Relaxed surfaces of Ba3ZrTi2N6 (Pmmn)

Miller indices refer to the conventional cell with roughly a = 12.1 Å, b = 4.0 Å, c = 8.2 Å. A slab's termination, or an adsorbate's site, needn't be the most stable one. Unless it was free, the lattice is the bulk crystal's, which may come from another functional.

A (001) slab (6 Ba, 12 N, 4 Ti and 2 Zr atoms), relaxed in RPBE:
24
Lattice="4.0895 0 0 0 12.2469 0 0 0 21.4483" pbc="T T F"
Ba 3.067 7.116 7.822
Ba 3.067 11.254 7.822
Ba 3.067 3.062 8.043
N 1.022 9.185 8.066
N 1.022 0.963 8.204
N 1.022 5.161 8.204
Ti 1.022 0.971 10.028
Ti 1.022 5.152 10.028
Zr 1.022 9.185 10.06
N 3.067 0.973 10.643
N 1.022 3.062 10.569
N 3.067 5.15 10.643
N 1.022 7.097 10.806
N 1.022 11.273 10.806
N 3.067 9.185 10.88
Zr 3.067 3.062 11.389
Ti 3.067 7.095 11.42
Ti 3.067 11.276 11.42
N 3.067 7.086 13.245
N 3.067 11.284 13.245
N 3.067 3.062 13.382
Ba 1.022 9.185 13.406
Ba 1.022 0.993 13.626
Ba 1.022 5.13 13.626

A (001) slab with C added as an adsorbate (12 Ba, 1 C, 24 N, 8 Ti and 4 Zr atoms, net moment 0.1 μB), relaxed in RPBE with the first 24 atoms held:
49
Lattice="8.1791 0 0 0 12.2469 0 0 0 21.4483" pbc="T T F"
Ba 3.067 7.116 6.572
Ba 7.157 7.116 6.572
Ba 3.067 11.254 6.572
Ba 7.157 11.254 6.572
Ba 3.067 3.062 6.793
Ba 7.157 3.062 6.793
N 1.022 9.185 6.816
N 5.112 9.185 6.816
N 1.022 0.963 6.954
N 5.112 0.963 6.954
N 1.022 5.161 6.954
N 5.112 5.161 6.954
Ti 1.022 0.971 8.778
Ti 5.112 0.971 8.778
Ti 1.022 5.152 8.778
Ti 5.112 5.152 8.778
Zr 1.022 9.185 8.81
Zr 5.112 9.185 8.81
N 1.022 3.062 9.319
N 5.112 3.062 9.319
N 3.067 0.973 9.393
N 7.157 0.973 9.393
N 3.067 5.15 9.393
N 7.157 5.15 9.393
N 1.021 7.102 9.311
N 5.112 11.236 9.477
N 3.065 9.133 9.612
N 7.159 9.136 9.614
N 1.023 11.277 9.643
N 5.111 7.075 9.896
Zr 3.048 3.068 10.147
Zr 7.176 3.068 10.146
Ti 2.944 7.085 10.092
Ti 7.283 7.086 10.092
Ti 3.086 11.287 10.115
Ti 7.136 11.287 10.116
N 2.235 6.978 11.916
N 7.985 6.981 11.914
N 3.151 11.262 11.949
N 7.073 11.264 11.95
N 3.123 3.045 12.162
N 7.1 3.053 12.162
Ba 5.107 9.451 12.175
Ba 1.026 0.817 12.28
Ba 5.121 5.063 12.293
Ba 1.018 9.484 12.326
C 1.021 6.574 12.361
Ba 5.116 1.098 12.595
Ba 1.027 4.154 13.462

A (001) slab with C added as an adsorbate (12 Ba, 1 C, 24 N, 8 Ti and 4 Zr atoms, net moment 1.2 μB), relaxed in RPBE with the first 24 atoms held:
49
Lattice="8.1791 0 0 0 12.2469 0 0 0 21.4483" pbc="T T F"
Ba 3.067 7.116 6.572
Ba 7.157 7.116 6.572
Ba 3.067 11.254 6.572
Ba 7.157 11.254 6.572
Ba 3.067 3.062 6.793
Ba 7.157 3.062 6.793
N 1.022 9.185 6.816
N 5.112 9.185 6.816
N 1.022 0.963 6.954
N 5.112 0.963 6.954
N 1.022 5.161 6.954
N 5.112 5.161 6.954
Ti 1.022 0.971 8.778
Ti 5.112 0.971 8.778
Ti 1.022 5.152 8.778
Ti 5.112 5.152 8.778
Zr 1.022 9.185 8.81
Zr 5.112 9.185 8.81
N 1.022 3.062 9.319
N 5.112 3.062 9.319
N 3.067 0.973 9.393
N 7.157 0.973 9.393
N 3.067 5.15 9.393
N 7.157 5.15 9.393
N 1.032 7.103 9.552
N 5.105 7.102 9.55
N 7.157 9.181 9.587
N 0.982 11.279 9.597
N 5.151 11.28 9.598
N 3.066 9.199 9.652
Zr 3.066 3.066 10.12
Zr 7.155 3.069 10.128
Ti 3.071 7.088 10.14
Ti 7.16 7.099 10.141
Ti 7.163 11.327 10.063
Ti 3.07 11.289 10.187
N 3.069 7.099 11.985
N 7.161 7.079 11.972
N 3.068 11.327 12.001
N 3.063 3.034 12.133
N 7.15 3.073 12.125
N 7.151 11.186 12.121
Ba 1.125 9.06 12.175
Ba 5.05 9.078 12.17
Ba 1.008 5.149 12.369
Ba 5.141 5.166 12.368
Ba 1.103 1.131 12.466
Ba 5.005 1.154 12.482
C 7.161 11.248 13.35

A (001) slab (12 Ba, 24 N, 8 Ti and 4 Zr atoms), relaxed in RPBE with the first 24 atoms held:
48
Lattice="8.1791 0 0 0 12.2469 0 0 0 21.4483" pbc="T T F"
Ba 3.067 7.116 6.572
Ba 7.157 7.116 6.572
Ba 3.067 11.254 6.572
Ba 7.157 11.254 6.572
Ba 3.067 3.062 6.793
Ba 7.157 3.062 6.793
N 1.022 9.185 6.816
N 5.112 9.185 6.816
N 1.022 0.963 6.954
N 5.112 0.963 6.954
N 1.022 5.161 6.954
N 5.112 5.161 6.954
Ti 1.022 0.971 8.778
Ti 5.112 0.971 8.778
Ti 1.022 5.152 8.778
Ti 5.112 5.152 8.778
Zr 1.022 9.185 8.81
Zr 5.112 9.185 8.81
N 1.022 3.062 9.319
N 5.112 3.062 9.319
N 3.067 0.973 9.393
N 7.157 0.973 9.393
N 3.067 5.15 9.393
N 7.157 5.15 9.393
N 1.022 7.098 9.555
N 5.112 7.098 9.556
N 3.067 9.186 9.632
N 7.157 9.186 9.632
N 1.022 11.273 9.556
N 5.112 11.273 9.555
Zr 3.067 3.062 10.14
Zr 7.157 3.062 10.14
Ti 3.068 7.096 10.172
Ti 7.156 7.096 10.172
Ti 3.067 11.277 10.171
Ti 7.157 11.277 10.171
N 3.067 7.086 11.996
N 7.156 7.086 11.996
N 3.068 11.286 11.996
N 7.156 11.286 11.996
N 3.067 3.062 12.133
N 7.157 3.062 12.133
Ba 1.022 9.186 12.156
Ba 5.112 9.19 12.157
Ba 1.022 0.995 12.379
Ba 5.112 0.997 12.379
Ba 1.022 5.131 12.377
Ba 5.112 5.132 12.378
